Relaxed structures: Fm-3m TiN(100) on Fm-3m BaF2(110)

6 cells of TiN(100) on 2 of BaF2(110), with [011] along [001]; the film is strained by +2.8% and −3.0% in the plane and +0.2% along its normal. The learned potential PET-MAD placed the film on the substrate, for up to three pairs of terminations. DFT then relaxed up to 6 Å on each side of the interface, with the rest of the substrate held and the rest of the film rigid, and the same atoms of each slab alone.

The interface (18 Ba, 36 F, 36 N and 36 Ti atoms), relaxed in r2SCAN+rVV10:
126
Lattice="0 6.1552 0 -8.7048 0 0 0 0 44.8" pbc="T T F"
F -6.527 4.73 7.147
F -2.175 4.73 7.147
Ba -4.354 0 7.235
Ba -0.001 0 7.235
F -6.528 1.424 7.157
F -2.176 1.424 7.157
Ba -6.531 3.079 9.212
Ba -2.179 3.079 9.212
F -4.352 1.529 9.292
F 0 1.529 9.292
F -4.354 4.629 9.29
F -0.001 4.629 9.29
Ba -4.354 0.001 11.486
Ba -0.002 0.001 11.486
F -6.53 1.545 11.454
F -2.177 1.545 11.454
F -6.528 4.61 11.454
F -2.176 4.61 11.454
F -4.352 1.539 13.652
F 0 1.539 13.652
Ba -6.529 3.078 13.652
Ba -2.176 3.078 13.652
F -4.352 4.616 13.652
F 0 4.616 13.652
Ba -4.352 0 15.828
Ba 0 0 15.828
F -6.529 1.539 15.828
F -2.176 1.539 15.828
F -6.529 4.616 15.828
F -2.176 4.616 15.828
F -4.352 1.539 18.004
F 0 1.539 18.004
Ba -6.529 3.078 18.004
Ba -2.176 3.078 18.004
F -4.352 4.616 18.004
F 0 4.616 18.004
Ba -4.354 0 20.129
Ba -0.001 0 20.178
F -6.549 1.546 20.21
F -2.158 1.546 20.209
F -6.549 4.609 20.21
F -2.157 4.609 20.209
F -4.355 1.607 22.216
F -4.355 4.547 22.216
F 0 1.544 22.398
F -0.001 4.608 22.4
Ba -6.524 3.076 22.471
Ba -2.184 3.076 22.468
Ba -4.355 6.155 24.23
Ba -0.006 6.153 24.455
F -2.307 1.51 24.644
F -6.401 1.511 24.656
F -6.389 4.631 24.671
F -2.319 4.631 24.66
N -4.363 3.071 26.94
N -4.363 6.15 26.936
N -7.308 6.15 27.023
N -1.42 6.15 27.024
Ti -5.868 1.567 27.075
Ti -2.859 1.567 27.079
N -7.292 3.071 27.054
N -1.436 3.071 27.055
Ti -5.868 4.576 27.071
Ti -2.859 4.576 27.074
Ti -0.012 1.593 27.277
Ti -0.012 4.551 27.277
N -5.805 1.532 29.107
N -2.923 1.532 29.108
Ti -4.364 3.072 29.123
N -5.805 4.611 29.106
N -2.923 4.611 29.107
Ti -4.364 6.148 29.094
N -0.011 1.537 29.204
Ti -7.231 3.072 29.206
Ti -1.496 3.072 29.207
N -0.011 4.606 29.203
Ti -7.245 6.149 29.181
Ti -1.482 6.149 29.181
Ti -5.811 1.524 31.22
Ti -2.917 1.524 31.22
Ti -5.811 4.619 31.22
Ti -2.917 4.619 31.221
Ti -0.011 1.522 31.256
N -7.261 3.071 31.3
N -4.364 3.071 31.264
N -1.466 3.071 31.3
Ti -0.011 4.62 31.256
N -7.262 6.149 31.293
N -4.364 6.149 31.262
N -1.466 6.149 31.293
N -5.813 1.532 33.361
N -2.912 1.532 33.361
N -0.01 1.532 33.361
Ti -7.266 3.072 33.389
Ti -4.364 3.072 33.389
Ti -1.463 3.072 33.389
N -5.813 4.61 33.361
N -2.912 4.61 33.361
N -0.01 4.61 33.361
Ti -7.266 6.15 33.389
Ti -4.364 6.15 33.389
Ti -1.463 6.15 33.389
Ti -5.815 1.531 35.471
Ti -2.913 1.531 35.471
Ti -0.012 1.531 35.471
N -7.264 3.07 35.49
N -4.362 3.07 35.49
N -1.461 3.07 35.49
Ti -5.815 4.609 35.471
Ti -2.913 4.609 35.471
Ti -0.012 4.609 35.471
N -7.264 6.148 35.49
N -4.362 6.148 35.49
N -1.461 6.148 35.49
Ti -7.264 3.069 37.471
Ti -4.363 3.069 37.471
Ti -1.461 3.069 37.471
Ti -7.264 6.147 37.471
Ti -4.363 6.147 37.471
Ti -1.461 6.147 37.471
N -5.812 1.533 37.652
N -2.911 1.533 37.652
N -0.009 1.533 37.652
N -5.812 4.61 37.652
N -2.911 4.61 37.652
N -0.009 4.61 37.652

The strained slab of Fm-3m TiN(100) alone (36 N and 36 Ti atoms), relaxed in r2SCAN+rVV10:
72
Lattice="0 6.1552 0 -8.7048 0 0 0 0 24" pbc="T T F"
N -7.267 3.07 6.676
N -4.365 3.07 6.675
N -1.464 3.07 6.676
N -7.267 6.147 6.676
N -4.365 6.147 6.676
N -1.463 6.147 6.676
Ti -5.816 1.531 6.846
Ti -2.914 1.531 6.846
Ti -0.013 1.531 6.846
Ti -5.816 4.609 6.846
Ti -2.914 4.608 6.846
Ti -0.013 4.608 6.846
N -5.816 1.531 8.821
N -2.914 1.531 8.821
N -0.013 1.531 8.821
N -5.816 4.609 8.821
N -2.914 4.609 8.821
N -0.013 4.609 8.821
Ti -7.267 3.07 8.861
Ti -4.365 3.07 8.861
Ti -1.463 3.07 8.861
Ti -7.266 6.147 8.861
Ti -4.365 6.148 8.861
Ti -1.464 6.147 8.861
Ti -5.816 1.531 10.913
Ti -2.914 1.531 10.913
Ti -0.012 1.53 10.913
Ti -5.815 4.609 10.913
Ti -2.914 4.609 10.913
Ti -0.012 4.609 10.913
N -7.267 3.07 10.971
N -4.365 3.07 10.971
N -1.463 3.07 10.971
N -7.266 6.147 10.971
N -4.365 6.147 10.971
N -1.463 6.147 10.971
N -5.814 1.531 13.044
N -2.913 1.531 13.044
N -0.011 1.531 13.044
N -5.814 4.608 13.044
N -2.913 4.608 13.044
N -0.011 4.608 13.044
Ti -7.267 3.071 13.072
Ti -4.366 3.071 13.072
Ti -1.464 3.071 13.072
Ti -7.267 6.148 13.072
Ti -4.366 6.148 13.072
Ti -1.464 6.148 13.072
Ti -5.816 1.53 15.154
Ti -2.915 1.53 15.154
Ti -0.013 1.53 15.154
N -7.265 3.069 15.173
N -4.364 3.069 15.173
N -1.462 3.069 15.173
Ti -5.816 4.607 15.154
Ti -2.915 4.607 15.154
Ti -0.013 4.607 15.154
N -7.265 6.146 15.173
N -4.364 6.146 15.173
N -1.462 6.146 15.173
Ti -7.266 3.068 17.154
Ti -4.364 3.068 17.154
Ti -1.462 3.068 17.154
Ti -7.266 6.146 17.154
Ti -4.364 6.146 17.154
Ti -1.462 6.146 17.154
N -5.814 1.531 17.335
N -2.912 1.531 17.335
N -0.01 1.531 17.335
N -5.814 4.609 17.335
N -2.912 4.609 17.335
N -0.01 4.609 17.335
